Relaxed point defects in Bi2InNbO7 (Imma)

Each is one defect in a periodic cell, named by the atoms that it adds and removes. Nearby atoms may have rearranged, and its site needn't be the most stable one. Unless it was free, the lattice is the bulk crystal's, which may come from another functional.

In in place of one O atom (Bi16In9Nb8O55, charge +1), loosely relaxed in r2SCAN:
88
Lattice="7.4786 7.5782 0 7.4786 -7.5782 0 0 0 -10.6818" pbc="T T T"
Bi 7.482 7.47 -10.577
Nb 11.146 -0.035 -10.498
Bi 7.251 -0.152 -10.398
O 3.654 1.851 -10.111
O 11.262 1.896 -10.056
O 2.266 -0.468 -9.539
O 9.582 -0.405 -9.481
O 9.592 4.015 -9.472
O 7.356 -5.516 -9.403
O 9.606 -3.665 -9.431
O 5.159 -0.336 -9.383
O 7.426 2.172 -9.372
O 4.936 3.957 -9.18
O 4.823 -3.459 -9.084
O 7.305 5.767 -9.064
O 7.292 -1.904 -9.004
O 12.472 -0.179 -9.037
Bi 12.88 2.066 -8.34
Bi 9.311 -5.504 -8.095
In 9.166 -2.054 -8.078
Bi 9.285 2.2 -8.141
In 9.168 5.703 -8.082
Bi 5.561 2.158 -8.047
In 5.521 5.586 -7.977
In 5.496 -1.84 -7.869
O 11.023 -2.072 -7.057
O 3.516 -1.714 -6.972
O 8.514 -3.834 -6.897
O 1.122 -0.063 -6.849
O 8.948 3.992 -6.803
O 3.629 2.136 -6.744
O 11.208 2.156 -6.688
O 6.046 3.856 -6.698
O 8.846 -0.531 -6.589
O 5.871 -0.197 -6.507
O 7.646 1.817 -6.534
O 5.873 -3.317 -6.316
O 13.329 -0.793 -6.259
Bi 10.876 -0.343 -5.729
Bi 10.9 4.107 -5.541
Nb 7.418 0.232 -5.353
Nb 7.482 7.177 -5.354
Bi 3.848 0.127 -5.335
In 13.04 1.807 -5.301
Nb 7.474 3.394 -5.274
Nb 7.524 -3.51 -5.189
Bi 3.885 3.703 -5.116
O 7.812 5.465 -4.654
O 7.572 -1.784 -4.465
O 9.203 -4.112 -4.3
O 9.108 3.308 -4.236
O 11.192 -1.693 -4.055
O 1.563 0.216 -4.103
O 3.836 -1.67 -3.999
O 9.018 0.26 -4.016
O 6.014 3.605 -3.967
O 5.961 0.151 -3.916
O 6.525 -4.308 -3.796
O 13.785 0.083 -3.68
O 3.872 1.911 -3.704
O 11.59 1.931 -3.694
Bi 1.942 -1.584 -2.754
In 1.911 1.921 -2.794
In 9.605 1.905 -2.77
Bi 9.395 -1.49 -2.685
In 5.781 1.871 -2.666
Bi 13.09 -1.657 -2.557
Bi 5.646 -1.638 -2.598
In 5.725 -5.793 -2.344
O 7.679 1.901 -1.731
O 7.674 -5.726 -1.544
O 2.447 0.227 -1.537
O 10.168 0.265 -1.527
O 7.545 5.873 -1.468
O 9.783 -4.041 -1.393
O 9.816 3.484 -1.355
O 7.552 -1.619 -1.324
O 5.322 0.191 -1.322
O 5.271 3.378 -1.234
O 5.337 -4.147 -1.091
O 12.911 0.097 -1.052
O 3.83 -1.899 -0.801
O 11.31 -1.916 -0.493
Bi 7.722 3.624 -0.334
Bi 7.75 -3.889 -0.232
Nb 3.78 -3.676 -0.072
Nb 3.796 3.765 -0.114
Nb 3.717 0.025 0.001

In in place of one O atom (Bi16In9Nb8O55, charge +3), loosely relaxed in r2SCAN:
88
Lattice="7.4786 7.5782 0 7.4786 -7.5782 0 0 0 -10.6818" pbc="T T T"
Bi 7.595 -3.689 -10.679
Nb 3.645 -0.001 -10.636
Nb 3.762 3.76 -10.57
Nb 11.254 3.744 -10.531
Bi 7.731 3.843 -10.498
Bi 14.751 -0.023 -10.407
O 4.055 1.901 -9.99
O 11.166 1.866 -9.764
O 7.479 1.945 -9.533
O 5.289 -0.2 -9.371
O 5.225 4.086 -9.374
O 7.364 -5.676 -9.329
O 9.662 -3.852 -9.332
O 12.825 -0.133 -9.273
O 9.555 3.963 -9.299
O 5.143 -3.564 -9.238
O 7.542 -2.051 -9.176
O 9.974 -0.336 -9.226
O 2.276 -0.068 -9.221
O 7.481 5.748 -8.995
Bi 5.54 1.798 -8.216
In 9.341 -2.03 -8.074
In 5.714 -1.844 -8.057
Bi 9.375 1.499 -8.138
Bi 12.913 1.867 -8.122
In 1.907 -1.863 -8.027
In 13.025 -1.879 -8.019
Bi 9.19 -5.648 -7.845
O 3.797 -2 -7.106
O 11.186 -2.023 -7.043
O 8.652 -0.395 -6.865
O 3.724 1.991 -6.933
O 6.278 -3.382 -6.681
O 5.919 -0.147 -6.705
O 13.387 -0.136 -6.718
O 11.066 1.778 -6.741
O 6.11 4.065 -6.713
O 9.069 -3.611 -6.621
O 1.482 -0.335 -6.502
O 8.995 4.193 -6.502
O 7.622 -5.715 -5.74
O 7.507 1.884 -5.688
Bi 11.103 -3.666 -5.558
Bi 11.005 3.936 -5.595
Nb 14.82 -0.131 -5.505
Bi 3.89 0.032 -5.435
Nb 7.487 -0.032 -5.404
Nb 7.418 3.802 -5.375
Nb 7.448 -3.835 -5.286
Bi 11.355 0.203 -5.022
O 7.228 5.689 -4.699
O 7.458 -1.865 -4.528
O 3.688 -1.873 -4.232
O 5.86 0.083 -4.1
O 9.018 0.229 -4.125
O 9.146 -3.75 -4.035
O 13.449 0.348 -4.011
O 6.085 -4.006 -3.943
O 11.364 -1.899 -3.892
O 3.673 1.719 -3.869
O 6.124 3.474 -3.862
O 9.015 3.653 -3.923
O 11.187 1.849 -3.607
Bi 5.665 -1.892 -2.91
Bi 9.264 -1.803 -2.829
In 0.711 0.101 -2.844
In 5.505 1.71 -2.761
In 9.258 1.845 -2.708
In 5.588 -5.591 -2.624
In 9.717 -5.139 -2.552
Bi 5.576 5.204 -2.639
Bi 9.668 5.155 -2.522
O 7.639 -5.65 -1.926
O 7.368 1.694 -1.779
O 4.588 3.32 -1.624
O 7.723 5.932 -1.634
O 7.401 -1.888 -1.513
O 4.939 -3.996 -1.339
O 5.23 0.045 -1.327
O 9.835 0.249 -1.332
O 2.514 0.669 -1.316
O 9.569 -3.566 -1.163
O 9.617 3.356 -1.169
O 12.786 0.525 -1.1
O 11.536 -1.884 -0.446
O 3.469 -1.913 -0.268
Bi 7.218 0.053 -0.25
Nb 11.236 -0.029 -0.088

In in place of one O atom (Bi16In9Nb8O55, charge +5), loosely relaxed in r2SCAN:
88
Lattice="7.4786 7.5782 0 7.4786 -7.5782 0 0 0 -10.6818" pbc="T T T"
Nb 11.265 -3.734 -10.593
Bi 7.705 -0.148 -10.619
Nb 11.178 3.807 -10.618
O 11.146 1.884 -10.193
Bi 7.429 7.295 -9.795
O 9.766 -0.275 -9.468
O 9.548 4.188 -9.5
O 9.717 -3.594 -9.376
O 2.164 -0.404 -9.43
O 4.947 -0.205 -9.413
O 7.576 1.841 -9.357
O 7.447 -5.775 -9.29
O 12.598 -0.392 -9.302
O 4.935 -3.466 -9.207
O 5.111 4.015 -9.246
O 7.464 -1.809 -9.053
Bi 9.517 1.704 -8.179
In 9.276 -1.9 -7.992
In 5.612 -1.78 -8.049
Bi 9.36 -5.574 -7.927
Bi 5.616 -5.363 -7.934
In 2.011 -1.953 -7.898
O 7.46 6.328 -7.905
In 12.862 -1.922 -7.815
Bi 5.807 2.007 -7.766
O 6.122 -3.526 -6.862
O 11.032 -1.887 -6.854
O 3.815 -1.834 -6.899
O 9.094 -3.742 -6.773
O 5.979 -0.126 -6.757
O 9.007 -0.022 -6.836
O 3.83 1.899 -6.783
O 11.236 1.834 -6.659
O 6.065 4.038 -6.643
O 9.093 3.962 -6.614
O 7.384 -5.704 -6.362
O 13.122 -0.238 -6.35
O 1.751 -0.051 -6.267
O 7.344 1.921 -5.985
Nb 14.862 -0.062 -5.626
Bi 3.896 -0.084 -5.457
Nb 7.456 -3.848 -5.413
Nb 7.481 0.009 -5.411
Bi 11.025 -0.029 -5.406
Bi 10.997 -3.859 -5.327
O 7.741 -1.929 -5.318
Bi 11.025 3.738 -5.315
Nb 7.537 3.832 -5.34
O 7.578 5.737 -4.797
O 8.999 -4.176 -4.187
O 6.11 -3.854 -4.079
O 8.915 0.294 -4.115
O 9.089 3.462 -4.058
O 3.634 -1.895 -3.979
O 6.123 0.029 -4
O 6.948 -6.91 -3.916
O 6.279 3.496 -3.854
O 11.14 -2.058 -3.823
O 3.798 1.923 -3.751
O 11.283 1.853 -3.753
Bi 9.193 -1.838 -2.797
In 5.563 -5.387 -2.738
In 5.661 1.744 -2.724
In 9.417 1.765 -2.691
Bi 5.482 5.193 -2.597
Bi 9.45 5.356 -2.57
Bi 5.448 -1.798 -2.524
In 2.16 2.186 -2.514
In 7.448 -7.456 -1.974
O 7.566 -5.364 -1.761
O 2.079 0.169 -1.782
O 7.526 1.789 -1.634
O 9.632 -3.587 -1.363
O 9.791 -0.047 -1.437
O 5.08 0.138 -1.447
O 12.779 0.456 -1.398
O 5.121 3.402 -1.404
O 7.41 5.715 -1.356
O 5.125 -3.924 -1.293
O 7.378 -1.939 -1.319
O 9.628 3.418 -1.326
O 3.551 -1.908 -0.851
O 11.567 -1.927 -0.652
Bi 7.625 3.457 -0.176
Bi 7.652 -3.812 -0.114
Nb 3.656 -0.007 -0.06
Nb 11.383 -0.026 -0.117
O 3.379 1.906 -0.006

In in place of one O atom (Bi16In9Nb8O55, charge -1), loosely relaxed in r2SCAN:
88
Lattice="7.4786 7.5782 0 7.4786 -7.5782 0 0 0 -10.6818" pbc="T T T"
Nb 3.68 0.017 -10.667
O 11.154 1.845 -10.278
Bi 7.313 -0.157 -10.236
O 3.872 1.862 -10.066
O 9.741 -0.344 -9.508
O 12.734 -0.309 -9.46
O 9.637 3.918 -9.465
O 9.889 -3.28 -9.38
O 5.21 -0.396 -9.382
O 2.346 -0.419 -9.323
O 5.19 4.016 -9.306
O 4.886 -3.5 -9.205
O 7.45 5.708 -9.181
O 7.425 2.123 -9.04
In 7.862 -4.08 -8.95
O 7.44 -1.893 -8.824
Bi 12.934 1.762 -8.149
Bi 9.458 2.027 -8.136
Bi 5.394 2.184 -8.125
In 9.253 5.463 -8.031
In 5.698 5.7 -7.959
In 5.437 -1.911 -7.895
In 9.472 -1.723 -7.91
Bi 1.647 1.181 -7.66
O 8.651 -3.391 -6.857
O 3.514 -1.804 -6.898
O 11.301 -1.802 -6.919
O 8.874 -0.004 -6.767
O 13.336 0.018 -6.758
O 8.828 3.62 -6.823
O 3.52 1.904 -6.657
O 5.87 3.88 -6.669
O 5.929 -3.542 -6.582
O 5.972 -0.319 -6.552
O 11.32 2.048 -6.617
O 7.729 5.795 -6.452
O 7.619 -5.732 -5.699
Nb 7.485 0.11 -5.403
Bi 11.352 0.062 -5.407
O 7.319 1.974 -5.437
Nb 7.574 -3.793 -5.271
Bi 3.941 -0.015 -5.292
Bi 3.832 3.737 -5.257
Nb 7.503 4.039 -5.324
Nb 7.455 7.429 -5.329
Bi 4.062 -3.799 -5.238
O 7.651 -1.86 -4.636
O 1.67 0.103 -4.36
O 13.341 0.162 -4.209
O 9.109 -4.082 -4.086
O 8.971 3.709 -4.08
O 7.402 5.725 -4.095
O 6.011 -4.096 -4.049
O 11.224 -1.836 -3.979
O 8.968 0.267 -4.007
O 5.899 3.703 -4.037
O 6.014 0.14 -3.882
O 3.837 -1.766 -3.808
O 3.9 1.882 -3.773
O 11.223 1.958 -3.765
Bi 9.292 -1.562 -2.868
In 2.006 1.708 -2.897
In 13.052 1.745 -2.778
In 9.359 2.008 -2.76
In 5.727 1.941 -2.655
Bi 9.368 5.641 -2.682
Bi 5.569 5.556 -2.609
Bi 5.64 -1.545 -2.515
O 7.559 -5.992 -2.012
O 10.064 0.281 -1.652
O 7.575 1.993 -1.681
O 2.406 0.163 -1.453
O 9.73 3.691 -1.413
O 9.865 -4.432 -1.291
O 5.268 -4.305 -1.271
O 12.867 0.161 -1.31
O 5.257 0.278 -1.306
O 5.3 3.592 -1.319
Bi 7.601 -3.914 -1.152
O 7.608 -1.438 -1.213
O 7.498 5.795 -1.249
O 11.202 -1.944 -0.769
O 3.898 -1.912 -0.706
Nb 3.838 -3.775 -0.087
Nb 11.152 -0.034 -0.116
Nb 11.172 -3.773 -0.041
Bi 14.708 -0.101 -0.01
Bi 7.573 3.722 -0.05

In in place of one O atom (Bi16In9Nb8O55, charge -3), loosely relaxed in r2SCAN:
88
Lattice="7.4786 7.5782 0 7.4786 -7.5782 0 0 0 -10.6818" pbc="T T T"
Nb 3.643 -0.023 -10.665
Nb 11.315 -0.022 -10.664
Bi 7.479 -3.734 -10.52
Bi 7.479 3.868 -10.444
O 3.817 1.926 -10.162
O 11.14 1.926 -10.161
O 5.244 -0.145 -9.389
O 9.714 -0.146 -9.389
O 5.418 3.931 -9.427
O 9.538 3.93 -9.427
O 4.617 -2.996 -9.323
O 10.34 -2.997 -9.322
O 2.424 -0.572 -9.34
O 12.535 -0.569 -9.339
O 7.478 -1.93 -9.019
O 7.478 1.806 -9.012
O 7.478 5.553 -8.706
Bi 5.927 -5.197 -8.442
Bi 9.028 -5.197 -8.443
In 7.477 -7.572 -8.174
Bi 5.415 1.766 -8.146
Bi 9.541 1.765 -8.146
In 5.646 -1.739 -7.955
In 9.31 -1.74 -7.956
In 5.398 5.415 -7.95
In 9.559 5.414 -7.949
O 3.824 -1.805 -6.856
O 11.133 -1.802 -6.858
O 6.039 -3.556 -6.824
O 8.922 -3.557 -6.821
O 6.047 -0.009 -6.727
O 8.898 -0.01 -6.732
O 3.605 1.805 -6.667
O 11.348 1.805 -6.664
O 5.991 3.864 -6.602
O 8.97 3.861 -6.601
O 1.383 -0.567 -6.527
O 13.573 -0.567 -6.525
O 7.48 -5.779 -5.72
Nb 7.475 -3.865 -5.406
Bi 3.518 -0.059 -5.436
Bi 11.455 -0.06 -5.436
Nb 7.479 -0.029 -5.294
O 7.478 1.913 -5.286
Bi 3.64 3.639 -5.305
Bi 11.3 3.634 -5.298
Nb 7.478 3.808 -5.34
Nb 7.484 7.532 -5.064
O 7.477 -1.923 -5.048
O 7.48 5.619 -4.447
O 5.939 -3.998 -4.164
O 9.016 -3.997 -4.165
O 11.294 -1.986 -3.95
O 3.664 -1.985 -3.949
O 5.969 0.057 -3.949
O 8.981 0.058 -3.946
O 1.538 0.256 -3.939
O 13.425 0.257 -3.94
O 5.977 3.596 -3.917
O 8.992 3.596 -3.923
O 11.168 1.948 -3.743
O 3.789 1.954 -3.745
In 5.525 -5.553 -2.741
In 9.433 -5.552 -2.741
In 5.646 1.842 -2.712
In 9.31 1.843 -2.712
Bi 5.479 -1.715 -2.571
Bi 9.479 -1.714 -2.57
Bi 5.636 5.391 -2.648
Bi 9.323 5.392 -2.648
O 7.479 -5.472 -1.93
O 7.478 1.745 -1.651
O 7.479 -1.615 -1.514
O 5.032 -4.014 -1.387
O 9.926 -4.013 -1.388
O 5.186 0.185 -1.362
O 9.772 0.186 -1.362
O 5.33 3.566 -1.375
O 9.627 3.566 -1.376
O 2.236 0.558 -1.207
O 12.721 0.558 -1.206
O 7.479 5.576 -1.163
O 3.588 -1.829 -0.923
O 11.369 -1.829 -0.922
Bi 7.479 -7.224 -0.61
Bi 7.478 0.084 -0.089
Nb 3.814 3.825 -0.079
Nb 11.142 3.824 -0.079

In in place of one O atom (Bi16In9Nb8O55, charge +4, atomic moments summing to 0.7 μB), loosely relaxed in r2SCAN:
88
Lattice="7.4786 7.5782 0 7.4786 -7.5782 0 0 0 -10.6818" pbc="T T T"
Nb 3.615 -0.011 -10.675
Nb 3.741 3.757 -10.558
Nb 11.233 3.751 -10.565
Bi 7.733 3.827 -10.502
Bi 14.803 -0.065 -10.265
O 4.021 1.893 -10.025
O 11.182 1.878 -9.813
O 7.482 1.924 -9.547
O 5.251 -0.219 -9.395
O 7.348 -5.691 -9.257
O 9.667 -3.841 -9.311
O 5.147 -3.559 -9.288
O 12.828 -0.135 -9.259
O 9.565 3.988 -9.326
O 5.194 4.077 -9.347
O 7.548 -2.028 -9.195
O 10.011 -0.347 -9.243
O 2.235 -0.076 -9.243
O 7.477 5.738 -8.93
Bi 9.378 1.472 -8.163
Bi 5.526 1.767 -8.246
In 9.344 -2.014 -8.065
In 5.726 -1.866 -8.066
Bi 12.879 1.924 -8.148
In 1.93 -1.866 -7.998
In 12.989 -1.883 -8.002
Bi 9.215 -5.626 -7.817
O 3.827 -2.006 -7.094
O 11.172 -1.968 -6.982
O 8.651 -0.358 -6.9
O 3.75 1.982 -6.933
O 6.337 -3.461 -6.748
O 5.949 -0.152 -6.747
O 13.463 -0.145 -6.714
O 11.032 1.732 -6.712
O 9.088 -3.608 -6.622
O 6.109 4.134 -6.65
O 1.537 -0.308 -6.471
O 9.006 4.169 -6.516
O 7.509 1.906 -5.656
O 7.739 -5.714 -5.588
Bi 10.989 3.898 -5.563
Bi 11.111 -3.668 -5.533
Nb 14.844 -0.087 -5.494
Bi 3.893 0.005 -5.478
Nb 7.478 0.009 -5.427
Nb 7.462 -3.801 -5.281
Nb 7.432 3.852 -5.349
Bi 11.286 0.172 -5.056
O 7.466 -1.854 -4.557
O 7.456 5.731 -4.634
O 3.631 -1.875 -4.222
O 9.106 0.203 -4.198
O 5.883 0.094 -4.124
O 6.039 -3.978 -4
O 9.174 -3.724 -4.027
O 11.341 -1.917 -3.863
O 13.625 0.327 -3.906
O 3.645 1.694 -3.903
O 6.124 3.516 -3.853
O 9.063 3.585 -3.945
O 11.207 1.822 -3.642
Bi 5.639 -1.894 -2.933
Bi 9.255 -1.812 -2.824
In 5.499 1.716 -2.795
In 9.268 1.807 -2.716
In 5.563 -5.541 -2.641
In 9.731 -5.144 -2.561
In 0.495 0.105 -2.616
Bi 9.619 5.146 -2.552
Bi 5.504 5.184 -2.565
O 7.641 -5.533 -1.993
O 7.365 1.675 -1.81
O 4.535 3.296 -1.648
O 7.69 5.888 -1.581
O 7.354 -1.922 -1.506
O 4.897 -3.934 -1.403
O 5.193 0.055 -1.357
O 2.441 0.626 -1.357
O 9.845 0.237 -1.336
O 9.553 -3.562 -1.151
O 9.596 3.353 -1.193
O 12.799 0.543 -1.132
O 11.567 -1.896 -0.471
O 3.426 -1.906 -0.322
Bi 7.187 0.041 -0.265
Nb 11.272 -0.03 -0.113
Bi 7.587 -3.675 -0.002

In in place of one O atom (Bi16In9Nb8O55, charge -2, atomic moments summing to 0.7 μB), loosely relaxed in r2SCAN:
88
Lattice="7.4786 7.5782 0 7.4786 -7.5782 0 0 0 -10.6818" pbc="T T T"
Nb 3.637 -0.014 -10.646
Nb 11.319 -0.015 -10.647
Bi 7.479 -3.717 -10.487
Bi 7.478 3.944 -10.421
O 3.782 1.931 -10.112
O 11.174 1.931 -10.115
O 5.248 -0.154 -9.399
O 9.711 -0.156 -9.4
O 5.427 3.942 -9.424
O 9.53 3.942 -9.423
O 4.621 -3.047 -9.304
O 10.339 -3.047 -9.302
O 2.42 -0.534 -9.309
O 12.54 -0.532 -9.311
O 7.477 1.919 -9.158
O 7.478 -1.945 -9.023
O 7.479 5.606 -8.703
Bi 5.826 -5.171 -8.444
Bi 9.131 -5.166 -8.434
Bi 5.429 1.781 -8.163
Bi 9.524 1.779 -8.165
In 7.479 -7.519 -8.076
In 5.649 -1.746 -7.961
In 9.306 -1.748 -7.961
In 5.402 5.425 -7.945
In 9.555 5.423 -7.941
O 6.085 -3.59 -6.869
O 8.896 -3.591 -6.858
O 3.835 -1.81 -6.864
O 11.123 -1.797 -6.867
O 8.867 -0.004 -6.755
O 6.046 -0.005 -6.733
O 3.641 1.836 -6.692
O 11.306 1.832 -6.689
O 6.019 3.845 -6.633
O 8.951 3.84 -6.624
O 1.393 -0.595 -6.492
O 13.565 -0.596 -6.488
O 7.483 -5.818 -5.747
Bi 3.55 -0.086 -5.455
Bi 11.463 -0.087 -5.455
Nb 7.468 -3.893 -5.4
Nb 7.48 -0.049 -5.308
Bi 3.684 3.607 -5.266
Bi 11.224 3.596 -5.256
Nb 7.473 3.791 -5.346
O 7.476 1.904 -5.221
O 7.477 -1.942 -5.079
Nb 7.496 7.519 -5.026
O 7.484 5.588 -4.417
O 5.942 -4.032 -4.171
O 9.018 -4.029 -4.178
O 3.659 -1.938 -3.961
O 11.298 -1.936 -3.962
O 5.952 0.031 -3.962
O 8.983 0.033 -3.955
O 5.915 3.602 -3.959
O 9.059 3.599 -3.966
O 1.544 0.217 -3.908
O 13.431 0.22 -3.916
O 3.781 1.939 -3.738
O 11.175 1.926 -3.733
In 5.53 -5.581 -2.729
In 9.429 -5.576 -2.728
In 5.646 1.841 -2.732
In 9.308 1.84 -2.728
Bi 5.619 5.414 -2.67
Bi 9.34 5.415 -2.669
Bi 5.482 -1.692 -2.574
Bi 9.474 -1.69 -2.574
O 7.479 -5.583 -1.932
O 7.477 1.734 -1.694
O 7.479 -1.564 -1.569
O 5.011 -4.054 -1.376
O 9.944 -4.051 -1.374
O 5.162 0.201 -1.37
O 9.796 0.201 -1.371
O 5.36 3.566 -1.373
O 9.595 3.565 -1.373
O 2.197 0.522 -1.188
O 12.762 0.518 -1.191
O 7.478 5.81 -1.186
O 3.582 -1.83 -0.895
O 11.375 -1.83 -0.894
Bi 7.478 -7.233 -0.514
Bi 7.475 0.117 -0.123
Nb 3.835 3.841 -0.098
Nb 11.122 3.84 -0.099

In in place of one Bi atom (Bi15In9Nb8O56, charge -2), loosely relaxed in r2SCAN:
88
Lattice="7.4786 7.5782 0 7.4786 -7.5782 0 0 0 -10.6818" pbc="T T T"
Nb 11.191 3.723 -10.612
Bi 7.276 -3.609 -10.488
Bi 7.378 4.036 -10.356
O 3.874 1.931 -10.154
O 11.046 1.91 -10.01
O 5.341 4.158 -9.499
O 5.28 -3.46 -9.439
O 9.984 -3.233 -9.448
O 2.171 -0.096 -9.366
O 9.868 4.252 -9.356
O 5.024 -0.283 -9.279
O 12.505 -0.296 -9.256
O 9.67 -0.204 -9.342
O 7.769 -5.597 -9.184
O 7.512 1.839 -9.241
O 7.482 -2.018 -8.959
O 7.488 5.621 -8.885
Bi 5.503 1.612 -8.163
Bi 9.446 1.622 -8.114
In 5.626 -1.889 -7.963
In 1.924 -1.758 -7.975
In 5.575 5.648 -7.958
In 9.332 -1.887 -7.942
Bi 5.79 -5.868 -7.782
In 9.175 -5.828 -7.704
O 11.22 -1.967 -6.892
O 3.782 -1.879 -6.928
O 6.198 -0.095 -6.88
O 3.594 1.758 -6.884
O 9.003 -3.717 -6.781
O 13.607 -0.249 -6.764
O 5.867 -3.595 -6.657
O 9.143 -0.125 -6.688
O 11.35 1.758 -6.689
O 5.914 3.91 -6.653
O 1.537 -0.147 -6.624
O 8.862 4.18 -6.65
O 7.384 -5.641 -6.132
O 7.619 1.826 -5.693
Nb 7.512 -3.578 -5.457
Bi 3.889 3.803 -5.498
Bi 3.909 -3.737 -5.431
Nb 7.515 3.686 -5.44
Nb 7.469 -0.221 -5.321
Bi 3.514 0.044 -5.24
Bi 11.064 0.044 -5.226
Nb 14.891 -0.032 -5.222
O 7.326 5.698 -4.793
O 7.437 -1.928 -4.263
O 5.832 -3.877 -4.09
O 5.953 0.143 -4.127
O 9.094 0.067 -4.089
O 1.523 0.289 -4.086
O 8.842 -3.989 -4.009
O 3.649 -1.988 -3.957
O 13.582 0.485 -3.993
O 5.895 3.593 -4.041
O 11.231 -2.102 -3.944
O 3.708 1.831 -3.766
O 11.166 1.888 -3.78
O 8.724 3.623 -3.825
In 9.338 1.808 -2.754
In 5.584 1.857 -2.781
In 9.326 -5.658 -2.734
In 5.588 -5.501 -2.691
Bi 9.342 -2.132 -2.708
Bi 5.609 -1.937 -2.71
Bi 5.614 5.355 -2.664
Bi 9.372 5.333 -2.552
O 7.459 1.632 -1.855
O 7.479 -5.68 -1.678
O 9.921 -4.021 -1.479
O 9.908 3.478 -1.459
O 5.046 0.287 -1.417
O 5.33 3.572 -1.42
O 5.274 -3.88 -1.31
O 7.457 -1.908 -1.302
O 2.158 0.387 -1.253
O 12.5 0.605 -1.284
O 9.638 0.246 -1.248
O 7.482 5.69 -1.21
O 11.387 -1.862 -0.843
O 3.594 -1.878 -0.676
Bi 7.68 0.144 -0.236
Nb 3.721 -0.05 -0.068
Bi 0.272 0.269 -0.111
Nb 11.304 -0.081 -0.049
Nb 3.741 3.759 -0.029

F in place of one O atom (Bi16FIn8Nb8O55, charge +1), loosely relaxed in r2SCAN:
88
Lattice="7.4786 7.5782 0 7.4786 -7.5782 0 0 0 -10.6818" pbc="T T T"
Nb 3.696 3.71 -10.596
Nb 11.221 3.742 -10.634
Bi 7.277 3.916 -10.472
Bi 7.345 -3.47 -10.377
O 11.366 1.897 -10.146
O 3.551 1.907 -9.976
O 5.324 -3.368 -9.484
O 5.294 4.066 -9.453
O 9.921 -3.2 -9.398
O 9.615 -0.062 -9.369
F 7.498 -5.733 -9.32
O 5.064 -0.295 -9.276
O 2.208 -0.21 -9.291
O 7.498 1.942 -9.295
O 9.954 4.168 -9.325
O 12.378 -0.359 -9.204
O 7.504 -1.901 -8.916
O 7.49 5.476 -8.871
Bi 12.915 1.515 -8.122
In 9.441 -1.724 -7.969
Bi 2.002 1.551 -7.998
In 1.889 -1.906 -7.931
In 5.599 -1.908 -7.944
Bi 9.276 1.78 -7.868
In 5.638 5.611 -7.914
Bi 5.718 1.683 -7.842
O 3.768 -1.942 -6.879
O 11.299 -1.914 -6.862
O 13.717 -0.097 -6.916
O 6.173 -0.254 -6.746
O 1.673 -0.155 -6.651
O 3.753 1.696 -6.732
O 11.292 1.716 -6.733
O 5.846 3.803 -6.681
O 5.938 -3.597 -6.613
O 8.854 -3.275 -6.625
O 9.097 -0.111 -6.615
O 9.01 3.958 -6.638
O 7.502 1.887 -6.186
O 7.669 -5.673 -5.885
Bi 3.958 -3.751 -5.473
Nb 7.539 -3.813 -5.432
Nb 7.525 3.736 -5.406
Bi 3.921 3.844 -5.438
Nb 14.911 0.006 -5.302
O 7.36 5.67 -5.324
Nb 7.453 -0.062 -5.235
Bi 3.539 -0.013 -5.199
Bi 11.01 0.053 -5.131
O 7.373 -1.878 -4.645
O 1.538 0.055 -4.057
O 9.033 0.309 -4.077
O 13.544 0.277 -4.054
O 5.859 3.742 -4.055
O 5.907 -3.97 -4.019
O 6.204 0.578 -4.039
O 8.745 -4.029 -3.852
O 3.727 -2.092 -3.92
O 11.109 -2.046 -3.924
O 8.634 3.601 -3.855
O 3.705 1.831 -3.751
O 11.181 1.862 -3.689
Bi 5.635 -2.21 -2.681
In 1.887 1.793 -2.718
In 9.311 1.906 -2.673
In 13.048 1.914 -2.681
In 5.578 2.045 -2.678
Bi 9.34 -2.288 -2.592
Bi 5.468 5.532 -2.559
Bi 9.473 5.476 -2.491
O 7.475 -5.902 -1.798
O 7.46 1.888 -1.627
O 9.918 -4.107 -1.452
O 5.334 -3.941 -1.375
O 9.912 3.541 -1.418
O 7.439 5.729 -1.379
O 2.13 0.168 -1.266
O 12.601 0.291 -1.336
O 4.999 0.567 -1.282
O 5.292 3.692 -1.324
O 7.442 -1.944 -1.23
O 9.626 0.325 -1.241
O 3.742 -1.875 -0.77
O 11.185 -1.892 -0.81
Bi 0.141 0.089 -0.333
Nb 11.188 -0.076 -0.087
Bi 7.661 0.228 -0.141
Nb 3.806 -0.064 -0.004
